Relaxed structures from a DFT study of the aqueous oxidation of the Si-Si bond of SiH(SiH3)2-SiH3 (a cluster model of silicon) by H2O2 with F⁻; 3 further explicit waters, its parts already together, multistep oxidation

They can include metastable forms and fragments. Learned potentials proposed many of the starting structures.

The reactants' complex (1 F, 18 H, 5 O and 4 Si atoms, charge -1, singlet), relaxed in B3LYP-D4 in a continuum of water:
28
pbc="F F F"
Si -2.688 0.313 1.005
Si -0.703 0.167 2.244
Si 0.179 -2.004 2.172
Si 0.873 1.739 1.502
O 2.031 2.054 -2.541
O 2.502 0.853 -3.192
F -0.119 -0.504 -0.51
O 2.34 -0.897 -1.174
O -1.385 -2.485 -1.654
O -0.534 1.338 -2.266
H -3.825 0.718 1.882
H -2.59 1.33 -0.073
H -3.055 -0.991 0.394
H -1.028 0.486 3.669
H -0.682 -2.922 1.384
H 0.276 -2.573 3.548
H 1.549 -2.024 1.598
H 0.338 2.566 0.391
H 1.24 2.671 2.606
H 2.126 1.085 1.045
H 1.049 1.88 -2.454
H 2.509 0.188 -2.442
H 2.886 -0.616 -0.425
H 1.396 -0.762 -0.869
H -2.25 -2.524 -1.22
H -0.915 -1.738 -1.196
H -1.099 2.013 -1.863
H -0.422 0.638 -1.559

The products' complex (1 F, 18 H, 5 O and 4 Si atoms, charge -1, singlet), relaxed in B3LYP-D4 in a continuum of water:
28
pbc="F F F"
Si 1.766 1.877 -1.94
Si -0.482 2.165 -1.297
Si -0.55 3.478 0.656
Si -1.445 -3.576 1.173
O -2.27 -2.308 1.82
O -1.258 0.71 -1.081
F -1.45 0.037 1.327
O 1.111 -0.125 1.766
O 0.096 -1.499 -2.172
O 1.975 -1.888 -0.131
H 2.517 1.11 -0.912
H 1.9 1.171 -3.242
H 2.405 3.216 -2.074
H -1.183 2.896 -2.391
H -1.927 3.573 1.212
H -0.077 4.853 0.337
H 0.343 2.917 1.705
H -0.006 -3.549 1.547
H -2.063 -4.812 1.713
H -1.534 -3.599 -0.31
H -0.435 -0.752 -1.825
H 1.477 0.761 1.624
H 0.13 -0.025 1.625
H 1.681 -1.245 0.565
H 0.763 -1.664 -1.468
H -1.368 0.408 -0.118
H -1.955 -1.371 1.619
H 1.839 -2.759 0.271

An intermediate (1 F, 18 H, 5 O and 4 Si atoms, charge -1, singlet), relaxed in B3LYP-D4 in a continuum of water:
28
pbc="F F F"
Si 0.291 -3.243 1.682
Si -0.142 -1.631 0.037
Si -0.609 -2.774 -1.955
Si 1.825 -0.366 -0.348
O 1.319 2.402 -0.744
O 0.615 1.168 -0.405
F -3.06 2.331 -0.123
O -1.553 1.488 -1.807
O -0.94 1.875 1.741
O 1.021 3.788 1.636
H 0.76 -2.624 2.953
H 1.349 -4.187 1.227
H -0.921 -4.049 2
H -1.399 -0.92 0.414
H -1.107 -1.828 -2.994
H 0.621 -3.421 -2.488
H -1.638 -3.839 -1.793
H 2.661 -1.68 -0.284
H 2.568 0.313 0.758
H 2.251 -0.022 -1.74
H -0.689 1.291 -1.313
H 1.302 2.902 0.11
H -1.853 0.641 -2.176
H -2.445 1.957 -0.855
H -0.39 1.512 1.001
H -1.774 2.119 1.299
H 0.252 3.206 1.851
H 1.685 3.589 2.313
